Relaxed structures: R-3m CdCN2(01-12) on P63mc CdS(10-10)

6 cells of CdCN2(01-12) on 4 of CdS(10-10), with [2-1-10] along [0001]; the film is strained by +4.9% and −4.3% in the plane and −1.1% along its normal. The learned potential PET-MAD placed the film on the substrate, for up to three pairs of terminations. DFT then relaxed up to 6 Å on each side of the interface, with the rest of the substrate held and the rest of the film rigid, and the same atoms of each slab alone.

The strained slab of R-3m CdCN2(01-12) alone (42 C, 42 Cd and 84 N atoms), relaxed in r2SCAN+rVV10:
168
Lattice="0 6.7608 0 -16.597 0 0 0 0 30.24" pbc="T T F"
N -15.969 2.967 6.541
N -10.436 2.967 6.541
N -4.904 2.967 6.541
N -15.969 6.348 6.541
N -10.437 6.348 6.541
N -4.904 6.348 6.541
C -14.778 2.968 6.797
C -9.246 2.968 6.797
C -3.714 2.968 6.797
C -14.779 6.348 6.797
C -9.246 6.348 6.797
C -3.714 6.348 6.796
Cd -11.946 1.278 6.895
Cd -6.414 1.278 6.895
Cd -0.882 1.277 6.895
Cd -11.946 4.658 6.895
Cd -6.414 4.658 6.895
Cd -0.882 4.658 6.895
N -13.568 2.968 7.089
N -8.036 2.968 7.089
N -2.503 2.968 7.089
N -13.568 6.349 7.089
N -8.036 6.349 7.089
N -2.504 6.348 7.089
N -11.871 1.281 9.223
N -6.338 1.281 9.222
N -0.806 1.281 9.223
N -11.871 4.662 9.223
N -6.338 4.662 9.222
N -0.806 4.662 9.223
Cd -13.476 2.968 9.527
Cd -7.943 2.968 9.527
Cd -2.411 2.968 9.527
Cd -13.476 6.349 9.527
Cd -7.944 6.349 9.527
Cd -2.411 6.349 9.527
C -16.234 1.281 9.593
C -10.702 1.281 9.593
C -5.17 1.281 9.593
C -16.234 4.661 9.593
C -10.702 4.661 9.593
C -5.17 4.661 9.593
N -15.062 1.279 9.962
N -9.529 1.279 9.962
N -3.997 1.278 9.962
N -15.062 4.659 9.962
N -9.529 4.659 9.962
N -3.997 4.659 9.962
N -13.228 3.018 11.853
N -7.696 3.018 11.853
N -2.163 3.018 11.853
N -13.228 6.398 11.853
N -7.696 6.398 11.853
N -2.163 6.398 11.853
Cd -14.865 1.242 12.329
Cd -9.333 1.242 12.329
Cd -3.8 1.242 12.329
C -12.096 2.935 12.329
C -6.564 2.935 12.329
C -1.031 2.935 12.329
Cd -14.865 4.622 12.329
Cd -9.333 4.622 12.329
Cd -3.8 4.622 12.329
C -12.096 6.316 12.329
C -6.564 6.316 12.329
C -1.031 6.316 12.329
N -16.495 2.856 12.803
N -10.963 2.856 12.803
N -5.431 2.856 12.803
N -16.495 6.237 12.803
N -10.963 6.237 12.803
N -5.431 6.237 12.803
N -14.47 1.328 14.643
N -8.938 1.328 14.643
N -3.405 1.328 14.643
N -14.47 4.708 14.643
N -8.938 4.708 14.643
N -3.405 4.708 14.643
C -13.338 1.245 15.119
C -7.806 1.245 15.119
C -2.273 1.245 15.119
Cd -16.107 2.932 15.119
Cd -10.575 2.932 15.119
Cd -5.042 2.932 15.119
C -13.338 4.626 15.119
C -7.806 4.626 15.119
C -2.273 4.626 15.119
Cd -16.107 6.313 15.119
Cd -10.575 6.313 15.119
Cd -5.042 6.313 15.119
N -12.205 1.166 15.593
N -6.673 1.166 15.593
N -1.14 1.166 15.593
N -12.205 4.546 15.593
N -6.673 4.546 15.593
N -1.14 4.546 15.593
N -15.712 3.018 17.433
N -10.179 3.018 17.433
N -4.647 3.018 17.433
N -15.712 6.398 17.433
N -10.179 6.398 17.433
N -4.647 6.398 17.433
Cd -11.816 1.242 17.909
Cd -6.284 1.242 17.909
Cd -0.752 1.242 17.909
C -14.58 2.935 17.909
C -9.047 2.935 17.909
C -3.515 2.935 17.909
Cd -11.816 4.622 17.909
Cd -6.284 4.622 17.909
Cd -0.752 4.622 17.909
C -14.58 6.316 17.909
C -9.047 6.316 17.909
C -3.515 6.316 17.909
N -13.447 2.856 18.383
N -7.915 2.856 18.383
N -2.382 2.856 18.383
N -13.447 6.237 18.383
N -7.915 6.237 18.383
N -2.382 6.237 18.383
N -11.603 1.213 20.273
N -6.071 1.213 20.273
N -0.538 1.213 20.273
N -11.603 4.593 20.273
N -6.071 4.593 20.273
N -0.538 4.593 20.273
C -15.962 1.211 20.637
C -10.43 1.211 20.637
C -4.897 1.211 20.637
C -15.962 4.591 20.637
C -10.43 4.591 20.637
C -4.897 4.591 20.637
Cd -13.187 2.902 20.721
Cd -7.654 2.902 20.721
Cd -2.122 2.902 20.721
Cd -13.187 6.282 20.721
Cd -7.654 6.282 20.721
Cd -2.122 6.282 20.721
N -14.793 1.206 20.998
N -9.26 1.206 20.998
N -3.728 1.206 20.998
N -14.793 4.587 20.998
N -9.26 4.587 20.998
N -3.728 4.587 20.998
N -13.108 2.899 23.166
N -7.575 2.899 23.166
N -2.043 2.899 23.166
N -13.108 6.279 23.166
N -7.575 6.279 23.166
N -2.043 6.279 23.166
Cd -14.722 1.208 23.357
Cd -9.189 1.208 23.357
Cd -3.657 1.208 23.357
C -11.894 2.9 23.443
C -6.362 2.9 23.443
C -0.83 2.9 23.443
Cd -14.722 4.589 23.357
Cd -9.189 4.589 23.357
Cd -3.657 4.589 23.357
C -11.894 6.28 23.443
C -6.362 6.28 23.443
C -0.83 6.28 23.443
N -16.234 2.9 23.683
N -10.702 2.9 23.683
N -5.17 2.9 23.683
N -16.234 6.28 23.683
N -10.702 6.28 23.683
N -5.17 6.28 23.683
